Relaxed structures from a DFT study of these cases:
- tricarbonyl(trimethylenemethane)ruthenium adsorbed on a full inhibitor layer of HCOOH (bound by HCOOH + OH* → CHO2* + H2O; 4.1 per nm²) on amorphous SiO2 with 4.1 OH per nm²
- the reaction Ru(tmm)(CO)3 → Ru(tmm)(CO)2* + CO (Ru(tmm)(CO)3 = tricarbonyl(trimethylenemethane)ruthenium) at a full inhibitor layer of HCOOH (bound by HCOOH + OH* → CHO2* + H2O; 4.1 per nm²) on amorphous SiO2 with 4.1 OH per nm²
- the reaction [CHO2]* + Ru(tmm)(CO)3 → [CHO2]Ru(tmm)(CO)2* + CO (Ru(tmm)(CO)3 = tricarbonyl(trimethylenemethane)ruthenium) at a full inhibitor layer of HCOOH (bound by HCOOH + OH* → CHO2* + H2O; 4.1 per nm²) on amorphous SiO2 with 4.1 OH per nm²
- tricarbonyl(trimethylenemethane)ruthenium adsorbed on a full inhibitor layer of HCOOH (bound by HCOOH + OH* → CHO2* + H2O; 4.1 per nm²), less one molecule per cell, on amorphous SiO2 with 4.1 OH per nm²
- the reaction O-H* + Ru(tmm)(CO)3 → O-Ru(CO)3(tmm·H)* (Ru(tmm)(CO)3 = tricarbonyl(trimethylenemethane)ruthenium) at a full inhibitor layer of HCOOH (bound by HCOOH + OH* → CHO2* + H2O; 4.1 per nm²), less one molecule per cell, on amorphous SiO2 with 4.1 OH per nm²
- the reaction [CHO2]* + Ru(tmm)(CO)3 → [CHO2]Ru(tmm)(CO)2* + CO (Ru(tmm)(CO)3 = tricarbonyl(trimethylenemethane)ruthenium) at a full inhibitor layer of HCOOH (bound by HCOOH + OH* → CHO2* + H2O; 4.1 per nm²), less one molecule per cell, on amorphous SiO2 with 4.1 OH per nm²
- the reaction Ru(tmm)(CO)3 → Ru(tmm)(CO)2* + CO (Ru(tmm)(CO)3 = tricarbonyl(trimethylenemethane)ruthenium) at a full inhibitor layer of HCOOH (bound by HCOOH + OH* → CHO2* + H2O; 4.1 per nm²), less one molecule per cell, on amorphous SiO2 with 4.1 OH per nm²

They can include metastable forms and reference structures, such as a clean host or a free molecule. Learned potentials proposed many of the starting structures, and made any amorphous part.

A slab (C13H18O69RuSi29), relaxed in r2SCAN+rVV10 with the first 34 atoms held:
130
Lattice="12.0481 0 0 -0.1842 12.0409 0 0 0 27.5" pbc="T T F"
H 6.495 8.504 6
H 1.397 2.37 6.221
H 5.891 4.253 6.189
H 11.44 11.547 6.235
O 0.269 11.591 6.618
O 0.771 2.226 6.933
O 8.161 3.645 7.092
H 10.633 4.226 7.212
Si 6.606 3.958 7.436
Si 6.571 8.685 7.449
Si 0.771 0.764 7.654
O 7.192 10.182 7.743
H 2.94 4.14 7.884
Si 9.444 3.98 8.027
O 5.941 2.668 8.148
O 7.549 7.546 8.092
O 5.076 8.57 8.086
O 2.237 0.405 8.21
O 6.488 5.182 8.481
O 9.145 0.083 8.704
O 11.695 0.874 8.784
O 9.067 5.368 8.81
O 3.884 10.753 8.875
O 9.703 2.679 8.951
Si 7.654 6.183 8.968
Si 7.948 10.878 9
Si 3.326 0.06 9.347
Si 10.2 1.178 9.301
Si 4.285 9.267 9.312
O 8.806 9.659 9.647
O 2.968 8.441 9.835
O 6.863 11.426 10.101
O 5.329 9.28 10.562
O 2.308 11.819 10.685
Si 3.008 4.296 9.327
O 3.025 5.894 9.435
O 4.472 1.161 9.655
Si 5.354 2.514 9.659
O 4.374 3.742 9.988
O 1.794 3.614 10.158
O 7.313 6.436 10.525
Si 2.862 7.014 10.554
O 6.527 2.619 10.782
O 10.317 1.098 10.909
O 1.412 6.786 11.243
Si 9.193 9.48 11.222
O 11.719 3.267 11.546
O 10.661 10.025 11.541
O 4.144 7.014 11.559
Si 1.29 3.315 11.673
O 9.006 7.962 11.724
Si 7.095 11.479 11.708
O 9.016 3.182 11.767
Si 10.431 2.374 11.913
Si 4.971 8.382 11.91
Si 7.58 2.449 11.996
Si 7.672 7.071 11.956
Si 1.991 0.287 12.137
O 7.9 0.866 12.101
O 8.165 10.359 12.092
O 1.957 1.924 12.21
O 0.298 11.825 12.325
O 6.406 7.94 12.518
O 1.661 4.587 12.644
Si 1.156 6.138 12.706
O 5.842 11.247 12.709
Si 11.387 10.653 12.844
O 3.976 9.213 12.871
O 8.015 5.944 13.065
O 2.752 11.579 13.223
O 11.666 6.198 13.253
O 10.669 1.879 13.425
O 0.185 9.402 13.424
O 7.055 2.835 13.483
O 1.903 7.202 13.695
Si 3.342 10.255 13.942
O 10.324 11.321 13.906
Si 5.888 11.301 14.347
Si 1.125 8.486 14.369
Si 10.207 0.773 14.493
Si 8.384 6.028 14.631
O 6.121 0.784 14.816
Si 7.262 1.917 14.814
O 5.497 5.504 14.82
Si 11.272 6.535 14.804
O 7.191 10.393 14.804
O 8.682 1.135 14.903
O 9.714 6.918 14.863
O 2.283 9.469 14.894
O 4.539 10.672 14.933
O 8.744 4.504 15.149
O 1.011 0.453 15.231
C 5.894 6.517 15.319
O 7.199 6.841 15.441
O 0.101 7.764 15.411
O 11.616 5.159 15.632
H 5.265 7.306 15.747
O 10.991 0.99 15.934
C 0.267 0.819 16.1
H 4.945 2.829 16.081
C 7.533 10.226 16.105
O 7.006 2.783 16.178
H 8.395 9.552 16.189
H 2.939 7.166 16.389
C 9.14 4.336 16.451
H 9.519 3.323 16.615
C 5.801 3.207 16.659
C 0.185 4.969 16.829
O 6.966 10.749 17.018
H 0.565 1.06 17.125
H 4.084 9.266 17.058
O 0.399 3.873 17.245
O 9.097 5.209 17.263
H 0.46 5.905 17.335
C 3.141 6.777 17.38
H 2.967 5.716 17.518
O 5.723 3.911 17.613
O 0.502 9.925 17.567
C 4.29 8.809 18.019
C 1.204 9.21 18.125
C 4.177 7.391 18.16
H 4.976 9.348 18.659
Ru 2.436 8.086 19.059
C 4.293 6.891 19.491
H 4.111 5.838 19.666
C 1.185 6.856 19.826
H 4.974 7.381 20.174
O 0.464 6.088 20.27
C 2.587 9.221 20.593
O 2.722 9.891 21.508

A slab (C13H18O69RuSi29), relaxed in r2SCAN+rVV10 with the first 34 atoms held:
130
Lattice="12.0481 0 0 -0.1842 12.0409 0 0 0 27.5" pbc="T T F"
H 6.495 8.504 6
H 1.397 2.37 6.221
H 5.891 4.253 6.189
H 11.44 11.547 6.235
O 0.269 11.591 6.618
O 0.771 2.226 6.933
O 8.161 3.645 7.092
H 10.633 4.226 7.212
Si 6.606 3.958 7.436
Si 6.571 8.685 7.449
Si 0.771 0.764 7.654
O 7.192 10.182 7.743
H 2.94 4.14 7.884
Si 9.444 3.98 8.027
O 5.941 2.668 8.148
O 7.549 7.546 8.092
O 5.076 8.57 8.086
O 2.237 0.405 8.21
O 6.488 5.182 8.481
O 9.145 0.083 8.704
O 11.695 0.874 8.784
O 9.067 5.368 8.81
O 3.884 10.753 8.875
O 9.703 2.679 8.951
Si 7.654 6.183 8.968
Si 7.948 10.878 9
Si 3.326 0.06 9.347
Si 10.2 1.178 9.301
Si 4.285 9.267 9.312
O 8.806 9.659 9.647
O 2.968 8.441 9.835
O 6.863 11.426 10.101
O 5.329 9.28 10.562
O 2.308 11.819 10.685
Si 3.004 4.296 9.328
O 3.004 5.893 9.446
O 4.474 1.164 9.659
Si 5.359 2.519 9.666
O 4.372 3.746 9.987
O 1.791 3.606 10.159
O 7.319 6.417 10.534
Si 2.855 7.017 10.563
O 6.525 2.644 10.804
O 10.323 1.087 10.909
Si 9.207 9.471 11.213
O 1.412 6.786 11.273
O 10.698 9.978 11.49
O 11.732 3.248 11.582
O 4.142 7.017 11.56
Si 1.303 3.305 11.676
O 8.998 7.957 11.718
Si 7.107 11.473 11.707
O 9.04 3.171 11.775
Si 10.444 2.346 11.931
Si 4.958 8.393 11.908
Si 7.593 2.458 12.008
Si 7.655 7.082 11.96
Si 2.004 0.284 12.141
O 7.886 0.872 12.094
O 8.211 10.382 12.085
O 1.975 1.921 12.216
O 0.311 11.813 12.303
O 6.403 7.981 12.496
O 1.682 4.575 12.652
Si 1.177 6.129 12.739
O 5.862 11.213 12.708
Si 11.433 10.601 12.787
O 3.957 9.217 12.865
O 7.945 6.012 13.143
O 2.767 11.589 13.231
O 11.7 6.143 13.326
O 0.267 9.364 13.34
O 10.682 1.829 13.442
O 7.135 2.845 13.522
O 1.937 7.179 13.725
Si 3.35 10.262 13.95
O 10.362 11.237 13.854
Si 5.904 11.295 14.347
Si 1.159 8.478 14.364
Si 10.23 0.67 14.469
Si 8.268 6.351 14.695
O 6.119 0.793 14.775
Si 7.322 1.857 14.81
Si 11.207 6.619 14.817
O 9.688 7.123 14.76
O 7.212 10.41 14.822
O 8.698 1.007 14.853
H 0.629 4.123 14.91
O 2.288 9.485 14.903
O 4.557 10.661 14.933
O 5.379 6.09 14.979
O 1.039 0.559 15.181
O 7.166 7.412 15.318
C 5.854 7.126 15.354
O 0.09 7.818 15.39
O 8.39 4.959 15.548
C -0.025 4.206 15.791
O 11.289 5.333 15.833
H 5.285 7.97 15.767
O 10.982 0.78 15.935
C 0.264 0.705 16.09
H 5.175 3.165 16.061
C 7.569 10.327 16.131
O 7.177 2.68 16.209
H 3.228 6.1 16.239
H 8.442 9.676 16.25
C 6.091 3.367 16.638
O 11.944 3.374 16.644
H 2.432 4.582 16.903
C 8.731 5.056 16.884
C 2.629 5.642 17.017
O 6.995 10.898 17.01
H 0.542 0.779 17.145
H 8.905 4.064 17.303
H 2.73 8.297 17.301
O 8.827 6.1 17.45
O 6.154 4.111 17.566
C 1.708 6.437 17.772
C 2.148 7.771 18.048
O 6.037 7.217 18.349
C 5.024 6.791 18.671
H 1.546 8.392 18.7
H 0.816 4.722 18.757
C 1.075 5.768 18.864
Ru 3.277 6.155 19.102
H 0.456 6.346 19.539
C 3.789 4.378 19.604
O 4.052 3.295 19.856
C 3.209 6.878 20.87
O 3.128 7.325 21.919

A slab (C13H18O69RuSi29), relaxed in r2SCAN+rVV10 with the first 34 atoms held:
130
Lattice="12.0481 0 0 -0.1842 12.0409 0 0 0 27.5" pbc="T T F"
H 6.495 8.504 6
H 1.397 2.37 6.221
H 5.891 4.253 6.189
H 11.44 11.547 6.235
O 0.269 11.591 6.618
O 0.771 2.226 6.933
O 8.161 3.645 7.092
H 10.633 4.226 7.212
Si 6.606 3.958 7.436
Si 6.571 8.685 7.449
Si 0.771 0.764 7.654
O 7.192 10.182 7.743
H 2.94 4.14 7.884
Si 9.444 3.98 8.027
O 5.941 2.668 8.148
O 7.549 7.546 8.092
O 5.076 8.57 8.086
O 2.237 0.405 8.21
O 6.488 5.182 8.481
O 9.145 0.083 8.704
O 11.695 0.874 8.784
O 9.067 5.368 8.81
O 3.884 10.753 8.875
O 9.703 2.679 8.951
Si 7.654 6.183 8.968
Si 7.948 10.878 9
Si 3.326 0.06 9.347
Si 10.2 1.178 9.301
Si 4.285 9.267 9.312
O 8.806 9.659 9.647
O 2.968 8.441 9.835
O 6.863 11.426 10.101
O 5.329 9.28 10.562
O 2.308 11.819 10.685
Si 2.999 4.294 9.327
O 2.975 5.888 9.464
O 4.47 1.167 9.659
Si 5.353 2.523 9.662
O 4.375 3.755 9.983
O 1.797 3.561 10.133
O 7.328 6.417 10.537
Si 2.834 7.021 10.577
O 6.522 2.639 10.797
O 10.319 1.092 10.909
Si 9.208 9.484 11.217
O 1.396 6.798 11.295
O 10.686 10.01 11.526
O 11.734 3.26 11.551
O 4.134 7.02 11.562
Si 1.308 3.304 11.66
O 9.005 7.969 11.718
Si 7.105 11.481 11.705
O 9.034 3.184 11.754
Si 10.444 2.37 11.906
Si 4.958 8.39 11.907
Si 7.592 2.465 11.997
Si 7.665 7.088 11.959
Si 2.006 0.284 12.141
O 7.886 0.879 12.106
O 8.2 10.386 12.087
O 1.966 1.918 12.219
O 0.314 11.819 12.337
O 6.405 7.976 12.493
O 1.706 4.578 12.601
O 5.854 11.225 12.7
Si 1.187 6.115 12.766
Si 11.416 10.627 12.833
O 3.97 9.225 12.869
O 7.977 6.029 13.147
O 2.774 11.596 13.233
O 10.679 1.868 13.422
O 11.712 6.125 13.367
O 0.219 9.378 13.403
O 7.131 2.869 13.508
O 1.948 7.21 13.705
O 10.342 11.29 13.891
Si 3.357 10.265 13.953
Si 5.907 11.305 14.336
Si 1.164 8.483 14.369
Si 10.228 0.738 14.471
Si 8.286 6.365 14.699
O 6.131 0.803 14.76
Si 7.306 1.894 14.804
O 9.718 7.104 14.81
O 7.227 10.436 14.804
O 8.711 1.093 14.9
O 5.437 6.07 14.943
Si 11.24 6.6 14.861
O 2.299 9.486 14.905
O 4.566 10.672 14.935
O 0.989 0.09 15.317
C 5.875 7.113 15.34
O 7.185 7.434 15.316
O 0.142 7.79 15.426
O 1.338 4.677 15.469
O 8.362 4.967 15.555
H 5.144 3.331 15.767
H 5.279 7.929 15.77
O 11.041 0.956 15.904
O 11.276 5.319 15.919
C 0.264 0.589 16.132
C 0.326 4.564 16.102
C 7.614 10.352 16.102
O 7.074 2.721 16.194
H 8.499 9.713 16.198
H 2.665 7.071 16.42
C 5.954 3.418 16.507
H 0.164 3.833 16.903
C 8.622 5.045 16.901
H 3.523 5.566 17.012
O 7.056 10.912 16.999
H 0.552 0.809 17.168
C 3.164 6.562 17.234
H 8.753 4.045 17.32
O 5.885 4.065 17.506
O 8.686 6.075 17.498
H 2.73 9.139 17.769
C 3.851 7.339 18.221
O 11.403 7.707 18.319
C 0.383 7.317 18.637
C 3.228 8.583 18.554
H 4.747 5.595 19.139
Ru 2.118 6.738 19.203
O 1.505 3.753 19.343
C 1.722 4.88 19.338
C 4.362 6.589 19.323
H 3.633 9.166 19.371
H 4.78 7.124 20.166
C 1.868 7.202 21.045
O 1.767 7.485 22.148

A slab (C6H12O66Si29), relaxed in r2SCAN+rVV10 with the first 34 atoms held:
113
Lattice="12.0481 0 0 -0.1842 12.0409 0 0 0 25" pbc="T T F"
H 6.495 8.504 6
H 1.397 2.37 6.221
H 5.891 4.253 6.189
H 11.44 11.547 6.235
O 0.269 11.591 6.618
O 0.771 2.226 6.933
O 8.161 3.645 7.092
H 10.633 4.226 7.212
Si 6.606 3.958 7.436
Si 6.571 8.685 7.449
Si 0.771 0.764 7.654
O 7.192 10.182 7.744
H 2.94 4.14 7.884
Si 9.444 3.98 8.027
O 5.941 2.668 8.148
O 7.549 7.546 8.092
O 5.076 8.57 8.086
O 2.237 0.405 8.21
O 6.488 5.182 8.481
O 9.145 0.083 8.704
O 11.695 0.874 8.784
O 9.067 5.368 8.81
O 3.884 10.753 8.875
O 9.703 2.679 8.951
Si 7.654 6.183 8.968
Si 7.948 10.878 9.001
Si 3.326 0.06 9.347
Si 10.2 1.178 9.301
Si 4.285 9.267 9.312
O 8.806 9.659 9.647
O 2.968 8.441 9.835
O 6.863 11.426 10.101
O 5.329 9.28 10.562
O 2.308 11.819 10.685
Si 3.01 4.298 9.327
O 3.028 5.895 9.437
O 4.471 1.161 9.655
Si 5.354 2.515 9.658
O 4.375 3.743 9.988
O 1.796 3.617 10.159
O 7.32 6.436 10.528
Si 2.863 7.016 10.556
O 6.53 2.621 10.776
O 10.32 1.097 10.908
O 1.411 6.789 11.242
Si 9.191 9.479 11.222
O 11.719 3.27 11.539
O 10.66 10.027 11.532
O 4.141 7.019 11.565
Si 1.289 3.317 11.672
O 9.006 7.963 11.73
Si 7.097 11.481 11.707
O 9.02 3.185 11.758
Si 10.433 2.377 11.906
Si 4.972 8.385 11.914
Si 7.585 2.451 11.987
Si 7.673 7.07 11.963
Si 1.993 0.29 12.137
O 7.907 0.869 12.089
O 8.165 10.36 12.093
O 1.955 1.927 12.208
O 0.299 11.826 12.321
O 6.407 7.94 12.52
O 1.649 4.59 12.647
Si 1.148 6.142 12.705
O 5.844 11.258 12.711
Si 11.392 10.65 12.832
O 3.982 9.22 12.876
O 8.017 5.947 13.074
O 2.752 11.583 13.224
O 11.658 6.218 13.25
O 10.677 1.879 13.417
O 0.191 9.397 13.407
O 7.062 2.837 13.472
O 1.901 7.199 13.698
Si 3.344 10.26 13.948
O 10.333 11.314 13.902
Si 5.882 11.318 14.348
Si 1.129 8.489 14.362
Si 10.206 0.768 14.475
Si 8.407 5.957 14.636
O 6.113 0.802 14.815
Si 7.265 1.923 14.801
Si 11.275 6.544 14.807
O 7.178 10.403 14.817
O 8.676 1.119 14.87
O 5.563 5.256 14.864
O 9.709 6.889 14.893
O 2.277 9.479 14.891
O 4.536 10.689 14.938
O 8.853 4.425 15.066
O 1.009 0.491 15.23
O 0.095 7.785 15.41
C 5.942 6.162 15.547
O 11.662 5.167 15.613
O 7.213 6.626 15.554
O 10.978 0.995 15.923
C 0.257 0.86 16.091
O 7.039 2.815 16.149
C 7.594 10.334 16.103
H 5.323 6.733 16.249
H 8.413 9.61 16.199
C 9.248 4.206 16.359
H 9.645 3.193 16.478
H 5.238 2.056 16.796
C 0.251 4.917 16.783
C 5.938 2.887 16.955
O 7.129 10.979 16.995
H 0.549 1.126 17.112
O 0.39 3.804 17.185
O 9.188 5.036 17.214
H 0.617 5.821 17.289
O 5.8 3.768 17.739

A slab (C6H12O66Si29), relaxed in r2SCAN+rVV10 with the first 34 atoms held:
113
Lattice="12.0481 0 0 -0.1842 12.0409 0 0 0 25" pbc="T T F"
H 6.495 8.504 6
H 1.397 2.37 6.221
H 5.891 4.253 6.189
H 11.44 11.547 6.235
O 0.269 11.591 6.618
O 0.771 2.226 6.933
O 8.161 3.645 7.092
H 10.633 4.226 7.212
Si 6.606 3.958 7.436
Si 6.571 8.685 7.449
Si 0.771 0.764 7.654
O 7.192 10.182 7.744
H 2.94 4.14 7.884
Si 9.444 3.98 8.027
O 5.941 2.668 8.148
O 7.549 7.546 8.092
O 5.076 8.57 8.086
O 2.237 0.405 8.21
O 6.488 5.182 8.481
O 9.145 0.083 8.704
O 11.695 0.874 8.784
O 9.067 5.368 8.81
O 3.884 10.753 8.875
O 9.703 2.679 8.951
Si 7.654 6.183 8.968
Si 7.948 10.878 9.001
Si 3.326 0.06 9.347
Si 10.2 1.178 9.301
Si 4.285 9.267 9.312
O 8.806 9.659 9.647
O 2.968 8.441 9.835
O 6.863 11.426 10.101
O 5.329 9.28 10.562
O 2.308 11.819 10.685
Si 3 4.293 9.327
O 2.979 5.888 9.46
O 4.47 1.167 9.659
Si 5.354 2.522 9.663
O 4.376 3.755 9.983
O 1.799 3.563 10.136
O 7.324 6.415 10.537
Si 2.837 7.02 10.574
O 6.52 2.639 10.802
O 10.319 1.091 10.909
Si 9.205 9.48 11.218
O 1.4 6.795 11.291
O 11.73 3.26 11.549
O 10.687 9.995 11.529
O 4.135 7.019 11.56
Si 1.304 3.303 11.66
O 8.998 7.965 11.718
Si 7.104 11.482 11.705
O 9.032 3.183 11.758
Si 10.443 2.368 11.906
Si 4.955 8.391 11.907
Si 7.59 2.464 12.002
Si 7.656 7.087 11.959
Si 2.002 0.279 12.141
O 7.889 0.878 12.105
O 8.2 10.386 12.086
O 1.956 1.914 12.22
O 0.313 11.804 12.333
O 6.401 7.979 12.494
O 1.698 4.575 12.606
O 5.85 11.233 12.698
Si 1.187 6.116 12.761
Si 11.418 10.612 12.835
O 3.966 9.226 12.868
O 7.958 6.029 13.151
O 2.771 11.593 13.234
O 11.705 6.134 13.346
O 10.683 1.862 13.42
O 0.214 9.367 13.418
O 7.133 2.864 13.515
O 1.945 7.205 13.707
O 10.344 11.28 13.891
Si 3.352 10.262 13.955
Si 5.902 11.309 14.334
Si 1.165 8.471 14.383
Si 10.229 0.729 14.464
Si 8.273 6.378 14.699
O 6.131 0.803 14.773
Si 7.312 1.89 14.812
Si 11.229 6.599 14.839
O 9.709 7.114 14.79
O 7.226 10.437 14.791
O 8.712 1.076 14.89
O 2.298 9.48 14.908
O 4.564 10.672 14.933
O 5.411 6.097 14.985
O 0.995 0.11 15.292
O 7.179 7.447 15.325
C 5.867 7.132 15.379
O 0.135 7.771 15.434
O 1.344 4.725 15.49
O 8.347 4.989 15.568
H 5.289 7.95 15.829
O 11.041 0.945 15.901
H 5.191 3.384 15.871
O 11.248 5.294 15.87
C 0.267 0.588 16.117
C 0.308 4.56 16.068
H 8.535 9.716 16.146
C 7.64 10.347 16.078
O 7.121 2.71 16.207
C 6.039 3.451 16.568
H 0.129 3.788 16.829
C 8.651 5.079 16.904
O 7.097 10.889 16.994
H 0.557 0.79 17.156
H 8.759 4.082 17.335
O 8.772 6.117 17.479
O 6.046 4.109 17.561

A slab (C13H18O69RuSi29), relaxed in r2SCAN+rVV10 with the first 34 atoms held:
130
Lattice="12.0481 0 0 -0.1842 12.0409 0 0 0 27.5" pbc="T T F"
H 6.495 8.504 6
H 1.397 2.37 6.221
H 5.891 4.253 6.189
H 11.44 11.547 6.235
O 0.269 11.591 6.618
O 0.771 2.226 6.933
O 8.161 3.645 7.092
H 10.633 4.226 7.212
Si 6.606 3.958 7.436
Si 6.571 8.685 7.449
Si 0.771 0.764 7.654
O 7.192 10.182 7.743
H 2.94 4.14 7.884
Si 9.444 3.98 8.027
O 5.941 2.668 8.148
O 7.549 7.546 8.092
O 5.076 8.57 8.086
O 2.237 0.405 8.21
O 6.488 5.182 8.481
O 9.145 0.083 8.704
O 11.695 0.874 8.784
O 9.067 5.368 8.81
O 3.884 10.753 8.875
O 9.703 2.679 8.951
Si 7.654 6.183 8.968
Si 7.948 10.878 9
Si 3.326 0.06 9.347
Si 10.2 1.178 9.301
Si 4.285 9.267 9.312
O 8.806 9.659 9.647
O 2.968 8.441 9.835
O 6.863 11.426 10.101
O 5.329 9.28 10.562
O 2.308 11.819 10.685
Si 3.005 4.293 9.329
O 3.018 5.891 9.431
O 4.473 1.162 9.657
Si 5.358 2.516 9.664
O 4.373 3.743 9.988
O 1.795 3.613 10.172
O 7.322 6.414 10.538
Si 2.866 7.012 10.55
O 6.521 2.633 10.803
O 10.315 1.082 10.908
O 1.417 6.784 11.244
Si 9.204 9.471 11.216
O 10.691 9.974 11.523
O 11.712 3.25 11.556
O 4.149 7.009 11.552
Si 1.28 3.303 11.68
O 8.999 7.956 11.718
Si 7.101 11.471 11.708
O 9.026 3.169 11.774
Si 10.431 2.347 11.925
Si 4.961 8.387 11.904
Si 7.582 2.453 12.014
Si 7.657 7.082 11.964
Si 1.994 0.273 12.142
O 7.88 0.868 12.11
O 8.197 10.374 12.083
O 1.939 1.911 12.22
O 0.316 11.769 12.329
O 6.404 7.979 12.498
O 1.636 4.578 12.659
Si 1.156 6.138 12.705
O 5.848 11.213 12.7
O 3.951 9.212 12.848
Si 11.4 10.598 12.838
O 7.952 6.026 13.158
O 2.776 11.591 13.225
O 11.671 6.238 13.257
O 10.678 1.829 13.43
O 0.171 9.335 13.444
O 7.113 2.852 13.52
O 1.926 7.173 13.705
Si 3.353 10.257 13.934
O 10.312 11.258 13.868
Si 5.899 11.295 14.339
Si 1.157 8.457 14.374
Si 10.213 0.701 14.481
Si 8.267 6.34 14.715
O 6.112 0.792 14.767
Si 7.295 1.877 14.82
Si 11.218 6.552 14.797
O 9.71 7.071 14.818
O 7.223 10.432 14.805
O 8.693 1.064 14.891
O 2.295 9.463 14.876
O 4.556 10.648 14.924
O 5.329 6.207 15.01
O 0.978 0.133 15.228
C 5.872 7.184 15.442
O 7.198 7.414 15.366
O 0.152 7.71 15.448
O 8.348 4.93 15.539
O 11.369 5.139 15.618
O 11.008 0.842 15.921
H 5.113 3.229 15.936
C 0.483 4.531 15.981
H 1.343 5.219 16.032
H 5.369 8.017 15.951
C 0.262 0.568 16.09
C 7.542 10.333 16.125
O 7.091 2.7 16.21
O 0.532 3.37 16.234
H 8.452 9.74 16.263
C 5.996 3.421 16.565
C 8.713 4.991 16.868
H 1.812 10.331 17.037
O 6.895 10.836 16.994
H 0.579 0.783 17.114
H 3.038 8.131 17.093
H 8.836 3.99 17.282
O 8.877 6.026 17.439
O 6.019 4.179 17.482
Ru 0.263 8.015 17.847
C 1.32 10.019 17.949
C 2.515 7.896 18.016
C 10.566 8.685 18.083
O 9.544 9.15 18.334
C 11.884 6.259 18.36
H 0.747 10.774 18.475
C 10.265 2.277 18.617
H 2.887 7.046 18.573
C 1.879 8.96 18.719
O 11.668 5.232 18.837
O 11.134 1.726 19.074
C 1.011 8.515 19.785
H 0.422 9.255 20.313
H 1.311 7.656 20.374

A slab (C12H18O68RuSi29), relaxed in r2SCAN+rVV10 with the first 34 atoms held:
128
Lattice="12.0481 0 0 -0.1842 12.0409 0 0 0 27.5" pbc="T T F"
H 6.495 8.504 6
H 1.397 2.37 6.221
H 5.891 4.253 6.189
H 11.44 11.547 6.235
O 0.269 11.591 6.618
O 0.771 2.226 6.933
O 8.161 3.645 7.092
H 10.633 4.226 7.212
Si 6.606 3.958 7.436
Si 6.571 8.685 7.449
Si 0.771 0.764 7.654
O 7.192 10.182 7.743
H 2.94 4.14 7.884
Si 9.444 3.98 8.027
O 5.941 2.668 8.148
O 7.549 7.546 8.092
O 5.076 8.57 8.086
O 2.237 0.405 8.21
O 6.488 5.182 8.481
O 9.145 0.083 8.704
O 11.695 0.874 8.784
O 9.067 5.368 8.81
O 3.884 10.753 8.875
O 9.703 2.679 8.951
Si 7.654 6.183 8.968
Si 7.948 10.878 9
Si 3.326 0.06 9.347
Si 10.2 1.178 9.301
Si 4.285 9.267 9.312
O 8.806 9.659 9.647
O 2.968 8.441 9.835
O 6.863 11.426 10.101
O 5.329 9.28 10.562
O 2.308 11.819 10.685
Si 3.003 4.291 9.329
O 3.005 5.888 9.441
O 4.473 1.163 9.658
Si 5.359 2.517 9.664
O 4.372 3.743 9.988
O 1.792 3.596 10.159
O 7.321 6.415 10.536
Si 2.862 7.014 10.558
O 6.528 2.638 10.797
O 10.335 1.093 10.91
Si 9.21 9.472 11.213
O 1.419 6.78 11.269
O 10.696 9.981 11.512
O 11.723 3.269 11.583
O 4.149 7.012 11.554
Si 1.295 3.3 11.676
O 9.005 7.956 11.71
Si 7.107 11.471 11.708
O 9.035 3.169 11.785
Si 10.444 2.352 11.935
Si 4.961 8.39 11.906
Si 7.588 2.454 12.008
Si 7.66 7.085 11.959
Si 2.012 0.267 12.15
O 7.888 0.87 12.097
O 8.206 10.376 12.083
O 1.931 1.902 12.218
O 0.361 11.712 12.375
O 6.408 7.985 12.491
O 1.707 4.566 12.647
Si 1.203 6.119 12.733
O 5.864 11.212 12.711
Si 11.4 10.564 12.848
O 3.951 9.217 12.851
O 7.963 6.029 13.15
O 2.839 11.633 13.22
O 11.733 6.121 13.331
O 10.696 1.828 13.44
O 7.103 2.848 13.511
O 0.099 9.262 13.467
O 1.957 7.186 13.711
Si 3.361 10.276 13.93
O 10.322 11.254 13.87
Si 1.156 8.449 14.389
Si 5.908 11.293 14.35
Si 10.218 0.694 14.485
Si 8.29 6.381 14.696
O 6.111 0.79 14.782
Si 7.295 1.879 14.813
Si 11.235 6.519 14.835
O 9.745 7.089 14.779
O 2.237 9.541 14.832
O 7.246 10.451 14.819
O 8.69 1.063 14.865
O 4.571 10.629 14.93
O 5.358 6.341 15.022
O 1.008 0.363 15.251
H 0.998 4.334 15.254
O 7.259 7.511 15.305
C 5.935 7.312 15.424
O 0.193 7.658 15.472
O 8.327 4.992 15.56
O 11.239 5.185 15.782
O 10.967 0.805 15.948
H 5.122 3.231 15.915
C 0.142 4.23 15.938
H 5.466 8.161 15.936
C 0.235 0.608 16.14
C 7.592 10.353 16.129
O 7.104 2.716 16.198
H 3.426 7.74 16.175
H 8.53 9.796 16.24
H 2.756 5.464 16.475
C 5.997 3.419 16.557
O 0.018 3.35 16.729
C 8.618 5.113 16.905
O 6.945 10.819 17.019
H 0.493 0.688 17.198
C 3.182 7.969 17.205
H 8.766 4.133 17.359
O 8.697 6.173 17.445
O 6.003 4.161 17.487
C 2.456 5.689 17.495
H 3.525 8.922 17.588
Ru 1.063 7.463 17.72
H 2.221 4.839 18.124
C 3.002 6.864 18.086
C 0.455 9.197 18.129
O 0.148 10.271 18.415
C 11.726 6.507 18.589
O 11.039 5.874 19.255
C 2.418 7.219 19.356
H 2.719 8.149 19.821
H 2.151 6.424 20.042
